Relaxed surfaces of Pd3Au3Zn2Al4 (P1)

Miller indices refer to the conventional cell with roughly a = 4.9 Å, b = 5.4 Å, c = 7.0 Å, alpha = 92.2°, beta = 100.5°, gamma = 90.5°. A slab's termination, or an adsorbate's site, needn't be the most stable one. Unless it was free, the lattice is the bulk crystal's, which may come from another functional.

A (001) slab (8 Al, 6 Au, 6 Pd and 4 Zn atoms), relaxed in r2SCAN with the first 8 atoms held:
24
Lattice="4.905 0 0 -0.0459 5.3686 0 0 0 26.1295" pbc="T T F"
Pd 3.574 5.063 11.701
Al 3.575 2.399 11.785
Al 1.063 4.131 12.042
Au 1.105 1.431 12.098
Pd 4.54 3.255 14.032
Zn 4.527 0.587 14.142
Al 2.107 2.318 14.349
Au 2.083 4.977 14.296
Zn 0.896 0.86 7.164
Au 3.274 5.248 7.275
Al 3.232 2.543 7.407
Pd 0.76 3.523 7.363
Al 4.603 4.353 9.432
Pd 4.572 1.615 9.504
Zn 2.126 0.634 9.686
Au 2.165 3.313 9.811
Pd 3.352 1.439 16.338
Al 3.442 4.137 16.404
Zn 0.912 0.463 16.629
Au 0.942 3.131 16.62
Pd 2.346 4.828 18.577
Al 2.332 2.169 18.759
Au 4.784 1.176 19.035
Al 4.748 3.88 18.981

A (001) slab (8 Al, 6 Au, 6 Pd and 4 Zn atoms), relaxed in r2SCAN with the first 8 atoms held:
24
Lattice="4.905 0 0 -0.0459 5.3686 0 0 0 26.0517" pbc="T T F"
Pd 4.54 3.255 11.703
Zn 4.527 0.587 11.813
Al 2.107 2.318 12.02
Au 2.083 4.977 11.968
Pd 3.333 1.37 14.032
Al 3.395 4.079 14.042
Zn 0.888 0.397 14.263
Au 0.891 3.076 14.328
Zn 2.141 0.648 7.246
Al 4.599 4.301 7.158
Pd 4.578 1.606 7.312
Au 2.126 3.333 7.365
Al 3.563 2.399 9.434
Pd 3.553 5.054 9.408
Al 1.062 4.122 9.675
Au 1.128 1.424 9.791
Pd 2.329 4.795 16.253
Al 2.325 2.126 16.355
Au 4.758 1.149 16.606
Al 4.761 3.898 16.676
Pd 3.357 2.916 18.515
Zn 3.361 0.236 18.862
Al 0.954 1.887 18.893
Au 0.904 4.558 18.992

A (02-1) slab (20 Al, 15 Au, 15 Pd and 10 Zn atoms), relaxed in r2SCAN with the first 24 atoms held:
60
Lattice="4.905 0 0 -2.2915 14.5843 0 0 0 25.5335" pbc="T T F"
Al 1.237 5.452 10.694
Zn -1.431 10.232 10.748
Pd 2.566 12.83 10.702
Al 1.057 0.569 10.783
Pd 2.203 3.049 10.769
Pd 2.279 7.879 10.763
Al 3.63 4.643 12.247
Au 0.052 11.887 12.214
Au -0.255 2.236 12.31
Au -0.163 7.041 12.278
Al 1.053 9.47 12.317
Zn 1.118 14.394 12.304
Pd 1.237 4.66 13.238
Al 2.521 11.867 13.231
Zn 2.144 2.062 13.285
Al 2.341 6.984 13.32
Pd -1.418 9.464 13.306
Pd -1.342 14.294 13.3
Au 3.627 3.718 14.751
Zn -0.211 6.224 14.841
Au 1.029 8.65 14.847
Al 0.009 11.058 14.783
Au 1.121 13.456 14.815
Al 4.628 1.301 14.853
Au -0.285 4.008 7.213
Zn 3.455 1.638 7.317
Al 3.791 6.457 7.321
Au -0.097 8.87 7.253
Al 1.037 11.298 7.304
Au 0.179 13.706 7.251
Zn 2.142 3.904 7.965
Al 2.628 13.7 8.039
Al 2.369 8.815 8.082
Pd 1.345 6.454 8.232
Pd 1.036 1.488 8.329
Pd -1.422 11.271 8.251
Au 3.658 5.483 9.746
Al 0.048 12.809 9.737
Au 3.486 0.626 9.808
Al -0.221 3.095 9.76
Zn -0.169 7.994 9.794
Au 1.086 10.396 9.79
Al 1.195 3.672 15.734
Pd 2.217 6.103 15.692
Pd 2.482 11.058 15.708
Pd 2.159 1.24 15.753
Zn 3.452 8.484 15.756
Al -1.303 13.398 15.8
Al 3.646 2.749 17.402
Au -0.158 5.207 17.436
Au 0.042 10.063 17.382
Au 4.565 0.375 17.507
Al 0.936 7.6 17.487
Zn 1.06 12.523 17.55
Pd 1.252 2.787 18.057
Pd 3.342 7.549 18.13
Al 2.488 9.91 18.082
Pd -1.397 12.397 18.062
Zn 2.103 0.178 18.211
Al 2.314 5.141 18.163

A (100) slab (12 Al, 9 Au, 9 Pd and 6 Zn atoms), relaxed in r2SCAN with the first 12 atoms held:
36
Lattice="5.3688 0 0 -0.2896 7.0106 0 0 0 27.6991" pbc="T T F"
Al 4.08 6.009 11.962
Au 1.38 6.061 11.991
Zn 0.637 3.509 12.593
Au 3.316 3.568 12.63
Au 5.207 1.026 13.385
Al 2.548 1.077 13.396
Pd 4.99 5.212 14.375
Al 2.327 5.298 14.369
Pd 1.589 2.831 14.962
Al 4.298 2.826 15.047
Pd 3.464 0.318 15.738
Zn 0.796 0.432 15.723
Au 1.436 6.902 7.337
Al 4.069 6.861 7.309
Zn 0.643 4.427 7.681
Au 3.321 4.439 7.869
Au -0.065 1.983 8.339
Al 2.644 2.005 8.419
Pd 5.034 6.075 9.648
Al 2.407 6.157 9.621
Al 4.375 3.645 10.185
Pd 1.618 3.695 10.153
Zn 0.811 1.321 10.803
Pd 3.504 1.252 10.887
Al 4.087 5.126 16.836
Au 1.391 5.151 16.815
Au 3.213 2.728 17.406
Zn 0.529 2.698 17.459
Al 2.507 0.228 18.164
Au 5.209 0.2 18.156
Pd 4.933 4.382 19.219
Al 2.271 4.366 19.455
Pd 1.529 1.927 19.748
Al 4.182 2.063 19.893
Pd 3.205 6.582 20.305
Zn 0.613 6.427 20.455

A (10-2) slab (16 Al, 12 Au, 12 Pd and 8 Zn atoms), relaxed in r2SCAN with the first 20 atoms held:
48
Lattice="5.3688 0 0 -0.3734 10.9608 0 0 0 26.0888" pbc="T T F"
Pd 1.589 10.345 10.836
Al 4.298 10.417 10.881
Pd -0.047 3.814 11.546
Al 2.658 3.849 11.467
Al 2.548 8.133 11.634
Au -0.162 8.099 11.674
Zn 0.968 1.436 12.197
Au 3.648 1.497 12.162
Au 1.669 5.934 12.75
Al 4.369 5.883 12.781
Zn 0.796 9.874 13.308
Pd 3.464 9.832 13.416
Pd 1.921 3.198 13.92
Al 4.629 3.271 13.965
Pd -0.089 7.628 14.63
Al 2.617 7.663 14.551
Al 2.88 0.986 14.718
Au 0.17 0.952 14.758
Au 3.606 5.311 15.246
Zn 0.926 5.25 15.281
Zn 0.989 2.027 7.187
Pd 3.688 2.139 7.457
Pd 1.841 6.523 8.048
Al 4.54 6.663 8.071
Au 0.065 4.29 8.221
Al 2.774 0.026 8.341
Al 2.784 4.28 8.415
Pd 0.067 0.071 8.579
Zn 0.713 8.701 8.884
Au 3.359 8.712 9.014
Al 4.518 2.171 9.734
Au 1.784 2.138 9.757
Zn 0.794 5.958 10.245
Pd 3.509 6.011 10.407
Au 1.645 9.764 15.779
Al 4.349 9.691 15.854
Zn 1.093 2.742 16.39
Pd 3.786 2.69 16.356
Pd 1.883 7.001 17.007
Al 4.6 6.963 17.148
Pd 0.202 0.453 17.654
Al 2.924 0.486 17.772
Al 2.908 4.798 17.877
Au 0.239 4.816 18.048
Zn 0.789 9.036 18.249
Au 3.507 9.062 18.161
Al 4.67 2.534 18.81
Au 1.982 2.575 18.813

A (001) slab (8 Al, 6 Au, 6 Pd and 4 Zn atoms), relaxed in RPBE with the first 12 atoms held:
24
Lattice="4.9934 0 0 -0.0391 5.47 0 0 0 26.3417" pbc="T T F"
Zn 0.933 0.892 5.86
Au 3.364 5.357 5.979
Pd 0.779 3.59 6.122
Al 3.295 2.606 6.181
Al 4.697 4.451 8.221
Pd 4.656 1.66 8.305
Zn 2.166 0.654 8.468
Au 2.211 3.384 8.621
Pd 3.656 5.153 10.531
Al 3.652 2.444 10.624
Au 1.142 1.481 10.942
Al 1.091 4.23 10.883
Pd 4.612 3.357 12.86
Zn 4.606 0.637 13.048
Al 2.141 2.407 13.23
Au 2.12 5.102 13.202
Pd 3.378 1.512 15.271
Al 3.484 4.248 15.345
Au 0.926 3.227 15.53
Zn 0.893 0.509 15.596
Pd 2.368 4.915 17.57
Al 2.344 2.224 17.712
Al 4.809 3.975 17.949
Au 4.836 1.236 18.076

A (001) slab with H added as an adsorbate (16 Al, 12 Au, 1 H, 12 Pd and 8 Zn atoms), relaxed in RPBE with the first 24 atoms held:
49
Lattice="4.9543 5.47 0 -5.0325 5.47 0 0 0 26.3417" pbc="T T F"
Au -0.127 1.206 5.771
Au -0.166 6.676 5.771
Al -0.161 3.947 5.896
Al -0.2 9.417 5.896
Al -2.657 7.656 6.132
Al 2.336 7.656 6.132
Pd -2.597 4.886 6.282
Pd 2.397 4.886 6.282
Au 0.956 3.192 8.3
Zn -4.114 5.943 8.263
Zn 0.879 5.943 8.263
Au 0.917 8.662 8.3
Al -1.486 4.216 8.511
Al 3.508 4.216 8.511
Pd -1.627 6.94 8.579
Pd 3.366 6.94 8.579
Al -2.878 7.837 10.609
Al 2.116 7.837 10.609
Au -2.855 5.065 10.669
Au 2.138 5.065 10.669
Zn -0.378 0.605 10.825
Zn -0.417 6.075 10.825
Pd -0.362 3.32 10.942
Pd -0.401 8.79 10.942
Au 1.152 1.451 12.883
Au 1.114 6.922 12.885
Al 1.103 4.203 12.978
Al 1.063 9.675 12.981
Al -1.32 2.403 13.214
Al -1.37 7.881 13.232
Pd -1.316 5.123 13.327
Pd 3.675 5.113 13.342
Au -2.729 3.376 15.241
Au 2.223 3.385 15.278
Zn -2.85 6.129 15.339
Zn 2.148 6.118 15.352
Pd -0.318 1.623 15.541
Pd -0.342 7.12 15.537
Al -0.26 4.432 15.617
Al -0.286 9.894 15.628
Al -1.677 2.556 17.692
Al -1.666 8.075 17.689
Pd 0.804 9.059 17.734
Pd 0.795 3.524 17.771
Au 3.379 5.309 17.844
Au -1.62 5.413 17.801
Zn -4.085 6.31 17.968
Zn 0.948 6.37 17.958
H -0.321 3.121 18.967

A (001) slab with H added as an adsorbate (16 Al, 12 Au, 1 H, 12 Pd and 8 Zn atoms), relaxed in RPBE with the first 24 atoms held:
49
Lattice="4.9543 5.47 0 -5.0325 5.47 0 0 0 26.3417" pbc="T T F"
Au -0.127 1.206 5.771
Au -0.166 6.676 5.771
Al -0.161 3.947 5.896
Al -0.2 9.417 5.896
Al -2.657 7.656 6.132
Al 2.336 7.656 6.132
Pd -2.597 4.886 6.282
Pd 2.397 4.886 6.282
Au 0.956 3.192 8.3
Zn -4.114 5.943 8.263
Zn 0.879 5.943 8.263
Au 0.917 8.662 8.3
Al -1.486 4.216 8.511
Al 3.508 4.216 8.511
Pd -1.627 6.94 8.579
Pd 3.366 6.94 8.579
Al -2.878 7.837 10.609
Al 2.116 7.837 10.609
Au -2.855 5.065 10.669
Au 2.138 5.065 10.669
Zn -0.378 0.605 10.825
Zn -0.417 6.075 10.825
Pd -0.362 3.32 10.942
Pd -0.401 8.79 10.942
Au 1.163 1.449 12.894
Au 1.122 6.914 12.885
Al 1.097 4.207 12.975
Al 1.052 9.682 12.974
Al -1.312 2.399 13.212
Al -1.353 7.874 13.234
Pd -1.328 5.133 13.305
Pd 3.665 5.12 13.348
Au -2.742 3.357 15.209
Au 2.216 3.341 15.254
Zn -2.824 6.083 15.404
Zn 2.146 6.087 15.389
Pd -0.292 1.647 15.554
Al -0.278 4.431 15.59
Pd -0.344 7.089 15.558
Al -0.306 9.881 15.624
Al -1.726 2.486 17.62
Pd 0.749 3.555 17.748
Al -1.696 8.012 17.678
Pd 0.788 8.996 17.709
Au -1.648 5.311 17.938
Au 3.413 5.26 17.872
Zn -4.078 6.295 17.965
Zn 0.948 6.325 17.979
H 0.017 4.703 18.84

A (001) slab with CO added as an adsorbate (16 Al, 12 Au, 1 C, 1 O, 12 Pd and 8 Zn atoms), relaxed in RPBE with the first 24 atoms held:
50
Lattice="4.9543 5.47 0 -5.0325 5.47 0 0 0 26.3417" pbc="T T F"
Au -0.127 1.206 5.771
Au -0.166 6.676 5.771
Al -0.161 3.947 5.896
Al -0.2 9.417 5.896
Al -2.657 7.656 6.132
Al 2.336 7.656 6.132
Pd -2.597 4.886 6.282
Pd 2.397 4.886 6.282
Au 0.956 3.192 8.3
Zn -4.114 5.943 8.263
Zn 0.879 5.943 8.263
Au 0.917 8.662 8.3
Al -1.486 4.216 8.511
Al 3.508 4.216 8.511
Pd -1.627 6.94 8.579
Pd 3.366 6.94 8.579
Al -2.878 7.837 10.609
Al 2.116 7.837 10.609
Au -2.855 5.065 10.669
Au 2.138 5.065 10.669
Zn -0.378 0.605 10.825
Zn -0.417 6.075 10.825
Pd -0.362 3.32 10.942
Pd -0.401 8.79 10.942
Au 1.158 1.452 12.897
Au 1.121 6.921 12.873
Al 1.104 4.203 12.985
Al 1.05 9.681 12.956
Al -1.312 2.402 13.217
Al -1.376 7.887 13.23
Pd -1.304 5.119 13.334
Pd 3.66 5.11 13.35
Au -2.76 3.384 15.198
Au 2.21 3.402 15.319
Zn -2.813 6.134 15.349
Zn 2.183 6.145 15.361
Pd -0.32 7.134 15.496
Pd -0.266 1.694 15.575
Al -0.26 4.445 15.647
Al -0.287 9.915 15.619
Al -1.734 2.559 17.621
Al -1.615 8.018 17.651
Pd 0.782 9.037 17.724
Au -1.584 5.317 17.817
Au 3.411 5.348 17.817
Pd 0.858 3.474 17.909
Zn -4.047 6.231 17.935
Zn 0.93 6.366 17.905
C 0.898 3.368 19.843
O 0.889 3.376 20.996

A (001) slab with CO added as an adsorbate (16 Al, 12 Au, 1 C, 1 O, 12 Pd and 8 Zn atoms), relaxed in RPBE with the first 24 atoms held:
50
Lattice="4.9543 5.47 0 -5.0325 5.47 0 0 0 26.3417" pbc="T T F"
Zn -4.099 6.362 5.86
Zn 0.894 6.362 5.86
Au -1.629 5.357 5.979
Au 3.364 5.357 5.979
Pd 0.779 3.59 6.122
Pd 0.74 9.06 6.122
Al -1.698 2.606 6.181
Al -1.737 8.076 6.181
Al -0.297 4.451 8.221
Al -0.336 9.921 8.221
Pd -0.338 1.66 8.305
Pd -0.377 7.13 8.305
Zn -2.866 6.124 8.468
Zn 2.127 6.124 8.468
Au -2.783 3.384 8.621
Au 2.211 3.384 8.621
Pd -1.338 5.153 10.531
Pd 3.656 5.153 10.531
Al -1.341 2.444 10.624
Al -1.38 7.914 10.624
Au 1.142 1.481 10.942
Al 1.091 4.23 10.883
Au 1.103 6.951 10.942
Al 1.052 9.7 10.883
Pd -0.377 3.34 12.868
Pd -0.41 8.814 12.887
Zn -0.375 0.626 13.047
Zn -0.41 6.087 13.043
Al 2.152 2.389 13.227
Au -2.865 5.086 13.196
Au 2.135 5.087 13.197
Al 2.091 7.868 13.248
Al -1.493 4.214 15.331
Pd -1.637 6.934 15.251
Pd 3.359 6.967 15.251
Al 3.49 4.225 15.358
Au 0.949 3.187 15.528
Zn -4.118 5.945 15.593
Zn 0.889 5.937 15.579
Au 0.88 8.665 15.597
Pd -2.595 4.894 17.549
Pd 2.411 4.885 17.579
Al 2.343 7.646 17.704
Al -2.627 7.679 17.712
Al -0.148 3.949 17.943
Au -0.116 1.245 18.038
Au -0.163 6.632 18.033
Al -0.209 9.414 18.076
C 0.233 9.377 20.083
O 0.447 9.377 21.215
